Relaxed structures from a DFT study of antisite disorder in Ni5Al3 (Cmmm); long-range order parameter 0.76, where 1 is ordered and 0 random

They can include metastable forms, forms that only their symmetry keeps from distorting, and reference structures, such as a clean host or a free molecule. Many lattices were held, and may come from another functional. Learned potentials proposed many of the starting structures, and made any amorphous part.

A periodic cell (72 Al and 120 Ni atoms), relaxed in PBEsol with the lattice free:
192
Lattice="6.7405 7.3576 -7.3978 -10.1063 3.6855 -7.3874 -3.375 11.0208 7.3782" pbc="T T T"
Al -3.207 10.925 -11.21
Ni -1.75 9.114 -11.111
Al -0.056 11.056 -11.106
Ni -1.741 12.882 -11.137
Al -4.963 13.027 -11.136
Ni -4.985 9.258 -10.975
Al -0.122 9.045 -9.352
Ni 1.549 11.025 -9.287
Al -6.778 13.01 -9.323
Ni -4.879 14.697 -9.283
Ni -4.991 7.332 -9.196
Ni -1.73 7.27 -9.216
Al -6.757 8.948 -9.168
Ni -1.624 11.01 -9.247
Al -0.072 13.013 -9.164
Ni -5.242 18.456 -9.231
Al -4.962 10.978 -9.124
Al -3.165 12.839 -9.143
Ni -1.832 14.865 -9.135
Al -3.216 9.111 -9.03
Ni -8.371 5.504 -7.48
Al 1.579 9.355 -7.466
Ni -5.109 5.503 -7.433
Ni -6.782 7.33 -7.398
Ni -3.369 7.278 -7.415
Ni 0.082 7.424 -7.433
Al 3.44 7.353 -7.445
Ni -5.095 9.154 -7.419
Ni -1.576 9.192 -7.355
Ni -3.31 11.04 -7.377
Ni -0.058 11.074 -7.406
Ni -5.125 12.787 -7.409
Ni 1.677 12.841 -7.409
Al -6.655 14.715 -7.387
Ni -5.163 16.598 -7.392
Ni -3.364 18.362 -7.366
Al -6.795 18.454 -7.359
Ni -8.417 9.206 -7.319
Al -6.759 10.962 -7.337
Ni -1.695 12.901 -7.306
Al -3.512 14.622 -7.282
Ni -8.289 3.668 -5.651
Al -9.987 5.394 -5.732
Al -0.073 5.769 -5.66
Al -3.363 9.208 -5.737
Ni -5.237 3.675 -5.565
Al -3.386 5.349 -5.647
Al 3.556 5.339 -5.591
Al -6.769 5.698 -5.569
Ni -4.927 7.276 -5.554
Ni -1.828 7.328 -5.56
Ni 1.878 7.349 -5.582
Ni -8.563 7.396 -5.57
Al 3.341 9.409 -5.571
Ni -5.116 11.006 -5.564
Al 3.349 12.667 -5.625
Al -0.002 13 -5.598
Ni -8.505 14.605 -5.599
Ni -1.765 14.81 -5.606
Al -3.54 20.103 -5.574
Ni -6.796 20.311 -5.611
Ni 4.976 7.443 -5.533
Al -6.638 8.923 -5.492
Al -0.095 9.006 -5.461
Al -10.268 9.3 -5.55
Ni -1.598 11.048 -5.536
Ni 1.51 11.004 -5.542
Ni -3.386 12.83 -5.549
Ni -5.033 14.721 -5.47
Al 0.179 16.428 -5.458
Al -3.597 16.683 -5.5
Ni -8.283 18.329 -5.523
Ni -5.267 18.386 -5.525
Al -8.463 11.019 -5.38
Al -6.626 12.987 -5.395
Al -6.774 16.399 -5.425
Al -3.382 11.087 -3.798
Al -3.32 14.658 -3.757
Ni -1.708 16.559 -3.789
Ni -3.4 18.376 -3.756
Al -0.115 3.609 -3.723
Ni -3.37 3.715 -3.747
Ni 3.383 3.745 -3.7
Ni -5.086 5.489 -3.7
Ni -1.687 5.506 -3.705
Al 1.648 5.494 -3.731
Ni -6.756 7.328 -3.652
Al -3.377 7.279 -3.701
Ni -0.005 7.309 -3.689
Al 3.392 7.371 -3.725
Al -9.926 7.492 -3.673
Ni -4.901 9.156 -3.699
Ni -1.849 9.165 -3.687
Ni 1.654 9.154 -3.712
Ni -8.344 9.274 -3.677
Ni 3.327 11.012 -3.73
Ni -10.185 11.057 -3.692
Ni -8.387 12.82 -3.676
Ni 5.005 12.845 -3.728
Ni -1.65 12.869 -3.72
Ni 1.638 12.87 -3.729
Ni -10.085 14.68 -3.66
Ni 0.007 14.718 -3.749
Ni -8.427 16.504 -3.673
Al -0.014 10.947 -3.626
Al -6.553 11.014 -3.592
Ni -5.011 12.897 -3.606
Ni -6.751 14.7 -3.611
Ni -5.075 16.508 -3.607
Al -6.785 18.346 -3.631
Al -3.298 2 -2.038
Al 0.002 16.431 -1.997
Al -10.129 16.679 -1.96
Al -0.007 1.622 -1.865
Ni -1.546 3.682 -1.854
Ni 1.478 3.706 -1.911
Ni -4.954 7.278 -1.856
Ni 1.795 7.333 -1.873
Ni -1.782 7.363 -1.857
Al -6.576 9.044 -1.869
Ni -0.082 9.094 -1.903
Al -10.255 9.443 -1.878
Ni -1.679 11.026 -1.895
Al 3.353 12.741 -1.948
Ni -10.092 12.797 -1.874
Al 0.008 13.086 -1.878
Ni -11.707 14.706 -1.906
Ni -8.451 14.715 -1.869
Ni -4.936 14.747 -1.852
Ni -1.784 14.742 -1.872
Ni 1.829 14.717 -1.878
Al -3.272 16.75 -1.885
Ni 1.56 18.394 -1.92
Ni -1.537 18.486 -1.924
Al -3.378 5.348 -1.801
Al -0.07 5.747 -1.75
Ni -8.336 11.023 -1.835
Ni -5.039 11.028 -1.754
Ni 1.592 11.023 -1.806
Al -3.328 12.783 -1.769
Ni -6.777 16.47 -1.827
Al -3.361 9.217 -1.684
Al -6.731 12.963 -1.737
Al 1.472 9.171 -0.112
Al -0.171 11.11 -0.05
Ni -11.819 12.861 -0.052
Al -10.082 14.623 -0.139
Ni -5.047 16.555 -0.085
Ni 1.666 16.566 -0.079
Ni -1.687 1.841 -0.035
Ni -3.356 3.617 -0.048
Al 0.006 3.694 -0.046
Ni -1.719 5.522 -0.015
Ni -3.377 7.322 -0.018
Ni -6.713 7.398 0.009
Ni -1.616 9.149 0.006
Al -8.379 9.225 -0.006
Ni -5.041 9.189 0.026
Ni -3.292 11.028 0.019
Ni -8.445 12.812 0.046
Ni 1.73 12.845 -0.01
Ni -5.002 12.866 -0.006
Ni -1.673 12.947 0.007
Ni -6.743 14.711 -0.04
Ni 0.03 14.707 -0.014
Al -3.352 14.773 -0.027
Ni -1.608 16.567 -0.033
Ni 3.355 18.356 -0.045
Ni -0.003 7.363 0.121
Ni -6.732 10.986 0.081
Ni -1.499 3.622 1.84
Ni -4.933 7.308 1.815
Ni -1.827 7.338 1.835
Al -3.323 9.31 1.767
Ni -5.072 11.037 1.819
Al -3.35 12.714 1.808
Al -6.66 13.062 1.797
Ni -4.912 14.742 1.784
Ni -1.815 14.787 1.848
Al -8.351 11.074 1.93
Ni -1.592 11.101 1.887
Al 0.027 13.001 1.924
Al -0.199 9.192 2.033
Ni -6.702 11.04 3.603
Ni -5.034 12.84 3.617
Ni -8.461 12.896 3.615
Al -3.385 7.347 3.652
Ni -4.968 9.2 3.687
Ni -3.369 11.041 3.652
Ni -1.702 12.888 3.666
Ni -1.767 9.197 3.768
Al -3.399 9.406 5.526

A periodic cell (72 Al and 120 Ni atoms), relaxed in PBEsol with the lattice free:
192
Lattice="0.0078 -0.0178 -11.0931 -13.5495 0.0032 0.0091 -0.0038 14.6051 0.0235" pbc="T T T"
Ni -13.46 0.024 -11.063
Ni -6.903 -0.016 -11.06
Ni -3.459 0.006 -11.082
Ni -11.768 1.867 -11.052
Ni -8.348 5.435 -11.052
Ni -5.087 5.444 -11.056
Ni -6.713 7.319 -11.057
Ni -0.059 7.297 -11.053
Ni -5.022 9.125 -11.07
Ni -10.144 10.808 -11.053
Ni -8.497 12.69 -11.055
Al -10.013 0.059 -10.956
Al -1.707 1.604 -11.021
Ni -8.503 1.925 -10.997
Ni -10.13 3.726 -10.999
Ni -11.806 5.563 -11.026
Al -9.979 7.14 -10.979
Al -6.783 10.819 -10.988
Ni -11.856 12.673 -11.035
Ni -5.136 12.783 -11.036
Al -13.382 3.786 -10.929
Al -6.734 1.7 -9.317
Ni -1.634 3.46 -9.347
Al -3.347 5.181 -9.296
Ni -0.059 5.541 -9.251
Ni -1.859 7.196 -9.264
Ni -11.827 7.323 -9.288
Al -3.34 9.329 -9.254
Ni -12.058 10.798 -9.262
Ni -5.091 10.977 -9.267
Al -10.217 12.527 -9.305
Al -6.773 12.869 -9.307
Ni -11.74 14.508 -9.315
Ni -1.716 0.032 -9.189
Al -13.351 1.647 -9.183
Ni -10.166 1.897 -9.192
Ni -5.198 3.633 -9.241
Ni -11.808 3.701 -9.19
Ni -8.329 3.684 -9.168
Ni -10.09 5.454 -9.185
Al -6.724 5.655 -9.182
Ni -8.423 7.328 -9.163
Ni -4.922 7.321 -9.24
Al -0.17 8.901 -9.162
Ni -6.714 9.049 -9.204
Al -10.038 9.182 -9.24
Ni -1.563 10.986 -9.187
Al -3.351 12.778 -9.218
Al 0 12.928 -9.207
Ni -5.095 14.576 -9.225
Al -3.528 1.819 -9.142
Ni -8.392 10.958 -9.116
Ni -8.501 14.558 -8.991
Al -10.415 0.034 -7.471
Al -0.077 3.736 -7.523
Al -10.255 7.261 -7.454
Ni -3.4 -0.01 -7.394
Ni -1.595 1.772 -7.442
Ni -11.86 1.947 -7.362
Al -8.577 1.918 -7.403
Ni -3.334 3.558 -7.388
Ni -10.17 3.721 -7.419
Ni -4.971 5.435 -7.409
Ni -11.915 5.5 -7.444
Ni -1.756 5.462 -7.415
Al -3.359 7.265 -7.413
Ni -0.086 7.267 -7.396
Ni -11.923 9.036 -7.378
Ni -8.402 9.071 -7.367
Ni -4.94 9.116 -7.425
Ni -1.774 9.11 -7.354
Al -6.63 10.847 -7.417
Ni -3.338 11.036 -7.394
Ni -11.811 12.651 -7.449
Ni -5.122 12.763 -7.449
Ni -1.615 12.805 -7.358
Ni -13.435 14.591 -7.371
Ni -5.106 1.819 -7.336
Al -6.653 3.65 -7.317
Ni -8.436 5.535 -7.312
Ni -6.637 7.327 -7.339
Al -0.055 10.846 -7.289
Al -6.639 0.007 -7.215
Al -10.248 10.74 -7.24
Al -8.468 12.731 -7.224
Ni -8.765 0.016 -5.597
Al -13.537 1.637 -5.554
Ni -6.937 1.761 -5.579
Al -3.214 1.818 -5.614
Ni -12.11 3.706 -5.605
Ni -8.419 3.726 -5.588
Al -10.297 5.276 -5.563
Al -6.581 5.599 -5.567
Al -0.079 5.68 -5.555
Ni -11.854 7.312 -5.556
Al -8.43 7.374 -5.564
Ni -5.088 11.007 -5.565
Al -3.49 12.805 -5.638
Al -13.368 12.94 -5.582
Ni -1.699 14.524 -5.559
Ni -5.042 0.017 -5.5
Ni -11.693 0.087 -5.515
Al -10.281 2.13 -5.468
Ni -5.122 3.55 -5.484
Ni -1.495 3.613 -5.53
Al -3.332 5.199 -5.51
Ni -4.806 7.268 -5.537
Ni -1.876 7.33 -5.528
Al -6.496 9.019 -5.542
Ni -0.085 9.024 -5.55
Ni -10.155 9.052 -5.517
Al -3.364 9.371 -5.53
Ni -11.946 10.824 -5.51
Ni -8.398 10.879 -5.547
Ni -1.638 11.112 -5.469
Al -10.428 12.652 -5.472
Ni -6.757 12.816 -5.543
Al -5.196 1.694 -3.823
Al -6.928 3.661 -3.777
Ni -8.504 5.578 -3.786
Ni -6.674 7.299 -3.762
Ni -8.37 9.136 -3.761
Al -13.525 10.813 -3.75
Al -8.441 12.736 -3.811
Ni -6.926 0 -3.747
Al -10.283 0.061 -3.663
Ni -3.37 0.053 -3.696
Ni -8.571 1.843 -3.709
Ni -11.846 1.894 -3.664
Al -13.457 3.682 -3.711
Ni -10.181 3.74 -3.662
Ni -5.061 5.401 -3.703
Ni -11.884 5.537 -3.684
Al -3.373 7.271 -3.674
Ni -0.063 7.335 -3.739
Al -10.248 7.36 -3.709
Ni -11.874 9.092 -3.691
Ni -1.795 9.161 -3.704
Ni -10.138 10.925 -3.74
Al -6.585 10.952 -3.742
Ni -3.42 11.128 -3.651
Ni -5.116 12.899 -3.663
Al -1.713 12.917 -3.682
Ni -13.464 14.564 -3.657
Ni -1.558 1.801 -3.615
Ni -3.379 3.494 -3.644
Ni -1.692 5.419 -3.603
Ni -4.977 9.14 -3.649
Ni -11.879 12.705 -3.599
Ni -5.128 0.064 -1.855
Al -3.477 1.734 -1.87
Ni -5.327 3.504 -1.949
Al -6.754 5.716 -1.869
Ni -8.637 7.292 -1.885
Al -6.762 8.906 -1.867
Al -0.161 8.88 -1.903
Al -10.006 9.365 -1.912
Ni -8.195 10.993 -1.895
Ni -1.545 11.102 -1.918
Ni -8.757 14.474 -1.851
Ni -1.72 -0.003 -1.835
Al -13.335 1.575 -1.835
Al -7.03 1.587 -1.795
Al -10.135 2.104 -1.8
Al -1.661 3.632 -1.843
Ni -12.029 3.712 -1.797
Ni -8.291 3.718 -1.84
Al -10.16 5.3 -1.821
Al -3.586 5.284 -1.831
Al -13.455 5.809 -1.823
Ni -4.902 7.329 -1.838
Ni -1.912 7.254 -1.827
Ni -11.615 7.409 -1.76
Al -3.359 9.41 -1.822
Ni -12.099 10.822 -1.777
Ni -5.253 10.98 -1.775
Al -10.237 12.447 -1.757
Al -3.515 12.797 -1.728
Al -13.419 13.004 -1.744
Al -6.765 12.983 -1.746
Ni -11.557 14.571 -1.695
Ni -3.429 3.484 -0.102
Ni -1.725 5.402 -0.073
Ni -5.171 1.783 -0.029
Al -6.743 3.668 -0.006
Al -3.408 7.289 0.015
Al -11.887 9.084 0.009
Ni -8.427 9.066 0.016
Ni -1.747 9.136 0.005
Al -0.189 11.008 0.011
Ni -3.346 11.056 0.011
Ni -1.679 12.901 0.023

A periodic cell (72 Al and 120 Ni atoms), relaxed in PBEsol with the lattice free:
192
Lattice="10.0092 -3.7008 7.4157 -10.0015 -3.7248 7.3937 3.3133 -11.079 -7.3734" pbc="T T T"
Ni 1.419 -11.092 -5.517
Al 3.277 -9.369 -5.369
Ni 3.255 -11.057 -3.654
Ni 1.506 -9.207 -3.667
Al -0.039 -11.154 -3.619
Ni 6.686 -11.123 -3.633
Ni 5.033 -9.272 -3.616
Ni 3.302 -7.438 -3.608
Al 3.195 -9.399 -1.911
Ni 1.628 -7.367 -1.87
Ni -0.006 -5.529 -1.854
Ni -0.064 -13.011 -1.839
Al 6.55 -13.013 -1.808
Al -3.215 -12.824 -1.806
Al 3.299 -12.72 -1.825
Ni 8.397 -11.2 -1.823
Ni 1.501 -11.072 -1.836
Ni -1.602 -11.047 -1.837
Ni 5.074 -11.044 -1.823
Al -0.114 -9.012 -1.835
Ni 4.831 -5.66 -0.192
Al 0.098 -3.721 -0.171
Ni 1.654 -12.952 -0.056
Al -0.045 -11.116 -0.069
Ni 4.984 -9.189 -0.095
Al -1.651 -5.645 -0.101
Ni -1.676 -12.951 0.034
Ni -5.04 -12.914 0.022
Ni 4.952 -12.943 0.024
Ni 8.332 -12.938 0.008
Ni -3.343 -11.097 -0.001
Ni 3.304 -11.056 -0.019
Ni 1.588 -9.256 0.002
Ni -1.684 -9.203 0.033
Al 3.182 -7.447 -0.032
Ni 0.028 -7.328 -0.002
Ni -6.656 -14.795 0.06
Al -3.346 -14.741 0.067
Ni 11.684 -12.988 0.144
Al 6.653 -11.031 0.052
Ni 1.775 -5.493 0.072
Ni 1.745 -1.867 0.088
Ni 1.788 -14.84 1.743
Al 0.041 -13.062 1.737
Ni 4.862 -7.475 1.747
Ni 4.764 -14.782 1.845
Al 3.245 -12.749 1.818
Ni -1.481 -11.073 1.841
Ni 5.08 -11.136 1.839
Ni 8.222 -11.103 1.836
Ni 1.458 -11.04 1.819
Al 3.324 -9.458 1.821
Ni 6.657 -9.175 1.817
Ni -1.935 -7.347 1.797
Ni -1.678 -14.824 1.878
Ni 8.49 -14.762 1.859
Ni -4.911 -14.719 1.923
Al 6.626 -13.173 1.853
Al 9.952 -12.761 1.883
Ni -5.07 -11.194 1.943
Al -3.35 -9.495 1.872
Al -0.046 -8.954 1.864
Ni -4.902 -7.469 1.94
Ni 1.877 -7.426 1.921
Al 0.052 -5.882 1.946
Al 3.482 -5.506 1.918
Al -3.576 -5.432 1.88
Al -1.623 -3.712 1.909
Al 3.292 -1.773 1.936
Al -0.019 -1.526 1.855
Al -3.238 -12.835 1.994
Ni 11.673 -11.073 1.991
Al 9.915 -9.318 1.978
Al 1.611 -3.721 1.989
Al 0.221 -14.876 3.628
Al 3.19 -14.804 3.64
Al 6.666 -11.039 3.618
Ni 4.953 -9.29 3.647
Al 6.497 -7.431 3.612
Al -1.66 -16.613 3.711
Ni 8.288 -16.625 3.732
Ni -1.407 -13.035 3.708
Ni 4.942 -12.975 3.729
Ni 1.537 -12.903 3.681
Ni 8.306 -12.937 3.687
Ni 3.272 -11.115 3.665
Al -0.019 -11.043 3.706
Ni -1.679 -9.234 3.729
Ni 1.657 -9.221 3.698
Ni 11.57 -9.238 3.728
Ni -6.609 -7.441 3.718
Ni -1.738 -5.547 3.682
Ni 1.684 -5.536 3.741
Ni 5.057 -5.487 3.696
Ni -3.401 -3.668 3.672
Ni 3.344 -3.642 3.707
Ni -1.649 -1.912 3.676
Ni 1.549 -1.854 3.694
Ni 4.94 -16.593 3.783
Ni 6.638 -14.778 3.776
Ni -3.17 -11.163 3.779
Ni 9.873 -11.026 3.77
Ni -4.844 -9.309 3.818
Ni 8.247 -9.158 3.784
Al -3.308 -7.413 3.755
Ni -0.041 -7.373 3.771
Ni 10.006 -7.365 3.79
Al 3.395 -7.328 3.782
Ni -4.988 -5.556 3.779
Al 8.404 -5.61 3.753
Al -0.034 -3.821 3.982
Al -3.087 -12.997 5.442
Al -4.936 -11.184 5.431
Al -6.779 -9.228 5.35
Al 3.186 -12.792 5.464
Ni 5.048 -11.174 5.506
Al 3.335 -9.367 5.458
Ni -8.304 -7.382 5.505
Ni 1.723 -7.347 5.528
Al -6.639 -5.625 5.514
Ni 6.67 -5.635 5.519
Ni 3.383 -5.45 5.522
Ni 5.096 -3.635 5.503
Al 3.241 -16.923 5.603
Ni 1.835 -14.829 5.62
Al 4.931 -14.808 5.593
Al 6.76 -13.023 5.551
Ni -1.441 -11.11 5.618
Ni 1.517 -11.061 5.567
Ni 8.108 -11 5.578
Al 6.457 -9.154 5.585
Al 0.022 -9.047 5.591
Ni -4.941 -7.435 5.553
Ni 4.96 -7.351 5.573
Ni 8.308 -7.407 5.57
Ni -1.712 -7.342 5.61
Ni -0.03 -5.62 5.581
Ni 8.274 -3.801 5.555
Ni -5.087 -3.691 5.572
Ni -1.748 -3.668 5.559
Ni 1.689 -3.735 5.576
Al 0.162 -16.579 5.723
Al 0.066 -13.102 5.695
Al -3.158 -9.269 5.722
Al -3.36 -5.471 5.654
Ni -3.299 -11.161 7.329
Al 3.309 -7.287 7.305
Ni 5.008 -5.552 7.347
Al -0.02 -3.791 7.255
Al 6.681 -3.819 7.337
Ni 4.835 -13.063 7.407
Al 6.45 -11.208 7.427
Ni 1.819 -9.249 7.405
Ni 4.825 -9.243 7.414
Al -6.568 -7.424 7.361
Ni -3.376 -7.402 7.434
Ni 0.082 -7.39 7.406
Ni -1.674 -5.627 7.418
Ni 8.374 -5.63 7.443
Ni 1.685 -5.519 7.362
Ni -3.348 -3.744 7.409
Ni 3.374 -3.712 7.364
Ni 0.042 -14.8 7.473
Ni -1.638 -12.953 7.456
Ni 1.747 -12.96 7.516
Al 3.345 -11.155 7.484
Al 0.055 -11.092 7.495
Ni -1.552 -9.245 7.476
Ni 6.677 -7.474 7.476
Ni -5.055 -5.543 7.454
Al 3.216 -14.865 7.584
Al -3.496 -9.312 8.966
Al 0.195 -9.115 9.248
Ni 1.897 -7.367 9.243
Ni 4.764 -7.365 9.231
Ni -4.988 -7.333 9.245
Al 0.021 -5.796 9.232
Al 6.524 -5.681 9.246
Al 3.32 -5.29 9.247
Ni 1.634 -11.142 9.344
Ni -1.658 -11.039 9.292
Ni -1.716 -7.538 9.25
Ni -3.281 -5.573 9.253
Al 3.361 -9.374 9.38
Al 3.387 -12.978 9.54
Ni 1.737 -9.287 11.145
Ni 0.088 -7.496 11.102
Al -3.294 -7.443 11.062
Al 3.337 -7.356 11.127
Ni -1.599 -5.671 11.089
Al 0.168 -9.101 13.027
Ni 1.844 -7.351 12.988
